Relaxed structures: Im-3m Na(111) on P-3m1 Co2AlSi2(0001)

3 cells of Na(111) on 7 of Co2AlSi2(0001), with [1-21] along [5-4-10]; the film is strained by +0.3% and +0.3% in the plane and +0.1% along its normal. The learned potential PET-MAD placed the film on the substrate, for up to three pairs of terminations. DFT then relaxed up to 6 Å on each side of the interface, with the rest of the substrate held and the rest of the film rigid, and the same atoms of each slab alone.

The interface (Al21Co42Na30Si42), relaxed in r2SCAN+rVV10:
135
Lattice="-1.9419 10.0906 0 -7.7678 -6.7271 0 0 0 38.4" pbc="T T F"
Si -7.768 -4.48 6.936
Si -5.826 -1.116 6.936
Si -1.942 -1.116 6.936
Si -7.768 2.247 6.936
Si -3.884 2.247 6.936
Si -5.826 5.611 6.936
Si -1.942 5.611 6.936
Co -7.766 -2.237 7.679
Co -3.882 -2.237 7.679
Co -5.824 1.126 7.679
Co -1.94 1.126 7.679
Co -7.766 4.49 7.679
Co -3.882 4.49 7.679
Co -1.94 7.853 7.679
Al -7.768 -6.721 8.348
Al -5.826 -3.358 8.348
Al -7.768 0.006 8.348
Al -3.884 0.006 8.348
Al -5.826 3.369 8.348
Al -1.942 3.369 8.348
Al -3.884 6.733 8.348
Co -7.768 -4.479 9.223
Co -5.826 -1.116 9.223
Co -1.942 -1.116 9.223
Co -7.768 2.248 9.223
Co -3.884 2.248 9.223
Co -5.826 5.611 9.223
Co -1.942 5.611 9.223
Si -7.768 -2.237 10.014
Si -3.884 -2.237 10.014
Si -5.826 1.126 10.014
Si -1.942 1.126 10.014
Si -7.768 4.49 10.014
Si -3.884 4.49 10.014
Si -1.942 7.853 10.014
Si -7.769 -4.483 11.45
Si -5.827 -1.119 11.45
Si -1.943 -1.119 11.45
Si -7.769 2.244 11.45
Si -3.885 2.244 11.45
Si -5.827 5.608 11.45
Si -1.943 5.608 11.45
Co -7.768 -2.242 12.286
Co -3.884 -2.242 12.286
Co -5.826 1.121 12.286
Co -1.942 1.121 12.286
Co -7.768 4.485 12.286
Co -3.884 4.485 12.286
Co -1.942 7.848 12.286
Al -5.826 -3.363 13.028
Al -7.768 0 13.028
Al -3.884 0 13.028
Al 0 0 13.028
Al -5.826 3.364 13.028
Al -1.942 3.364 13.028
Al -3.884 6.727 13.028
Co -7.768 -4.485 13.769
Co -5.826 -1.121 13.769
Co -1.942 -1.121 13.769
Co -7.768 2.242 13.769
Co -3.884 2.242 13.769
Co -5.826 5.606 13.769
Co -1.942 5.606 13.769
Si -7.764 -2.244 14.616
Si -3.879 -2.244 14.616
Si -5.823 1.119 14.614
Si -1.937 1.117 14.614
Si -7.764 4.482 14.616
Si -3.879 4.483 14.614
Si -1.938 7.846 14.622
Si -7.764 -4.49 16.028
Si -5.824 -1.127 16.028
Si -1.935 -1.129 16.033
Si -7.769 2.236 16.033
Si -3.881 2.237 16.026
Si -5.822 5.601 16.028
Si -1.938 5.605 16.032
Co -5.828 1.119 16.848
Co -1.941 1.12 16.847
Co -3.886 4.485 16.847
Co -7.767 -2.24 16.851
Co -3.883 -2.246 16.852
Co -7.772 4.484 16.851
Co -1.943 7.847 16.867
Al -5.825 -3.366 17.635
Al -7.769 0 17.647
Al -3.881 -0.005 17.626
Al -5.829 3.361 17.625
Al -1.941 3.364 17.625
Al -3.881 6.725 17.647
Al -1.942 10.086 17.647
Co -7.768 -4.486 18.407
Co -5.817 -1.124 18.408
Co -1.94 -1.124 18.417
Co -7.761 2.24 18.416
Co -3.88 2.237 18.401
Co -5.822 5.596 18.408
Co -1.937 5.597 18.413
Si -3.886 -2.261 19.123
Si -7.752 -2.244 19.12
Si -5.818 1.118 19.111
Si -1.944 1.123 19.109
Si -7.775 4.493 19.121
Si -3.882 4.471 19.11
Si -1.94 7.841 19.163
Na -3.856 -0.056 20.984
Na -5.881 3.371 20.981
Na -1.903 3.398 20.988
Na -5.825 -3.367 21.137
Na -7.652 -0.022 21.075
Na -0.036 0.104 21.055
Na -3.958 6.616 21.072
Na -3.917 2.264 23.515
Na -1.984 7.872 23.508
Na -8.565 -2.349 24.235
Na -3.7 -1.538 24.227
Na -7.316 3.971 24.219
Na -6.556 0.342 25.338
Na -0.956 0.97 25.342
Na -4.274 5.493 25.338
Na -5.887 -3.333 26.724
Na -3.945 2.273 26.724
Na -2.003 7.879 26.724
Na -3.298 -1.091 27.97
Na -7.181 3.394 27.97
Na -1.356 4.515 27.97
Na -6.536 0.028 29.273
Na -0.71 1.149 29.273
Na -4.594 5.634 29.273
Na -5.892 -3.338 30.255
Na -3.95 2.267 30.255
Na -2.008 7.873 30.255
Na -3.303 -1.104 31.436
Na -7.187 3.381 31.436
Na -1.361 4.502 31.436

The strained slab of Im-3m Na(111) alone (Na30), relaxed in r2SCAN+rVV10:
30
Lattice="-1.9419 10.0906 0 -7.7678 -6.7271 0 0 0 24" pbc="T T F"
Na -3.282 -1.088 6.738
Na -7.196 3.348 6.736
Na -1.373 4.57 6.732
Na -6.539 0.022 8.04
Na -0.708 1.176 8.007
Na -4.623 5.633 8.014
Na -5.895 -3.33 8.893
Na -3.955 2.28 8.886
Na -2.026 7.887 8.902
Na -3.308 -1.089 10.233
Na -7.192 3.394 10.232
Na -1.362 4.518 10.23
Na -6.538 0.031 11.546
Na -0.715 1.151 11.531
Na -4.599 5.637 11.534
Na -5.891 -3.332 12.556
Na -3.949 2.274 12.556
Na -2.007 7.88 12.556
Na -3.302 -1.09 13.802
Na -7.186 3.394 13.802
Na -1.36 4.516 13.802
Na -6.54 0.029 15.105
Na -0.715 1.15 15.105
Na -4.598 5.635 15.105
Na -5.896 -3.338 16.087
Na -3.954 2.268 16.087
Na -2.012 7.874 16.087
Na -3.308 -1.103 17.268
Na -7.191 3.381 17.268
Na -1.366 4.503 17.268
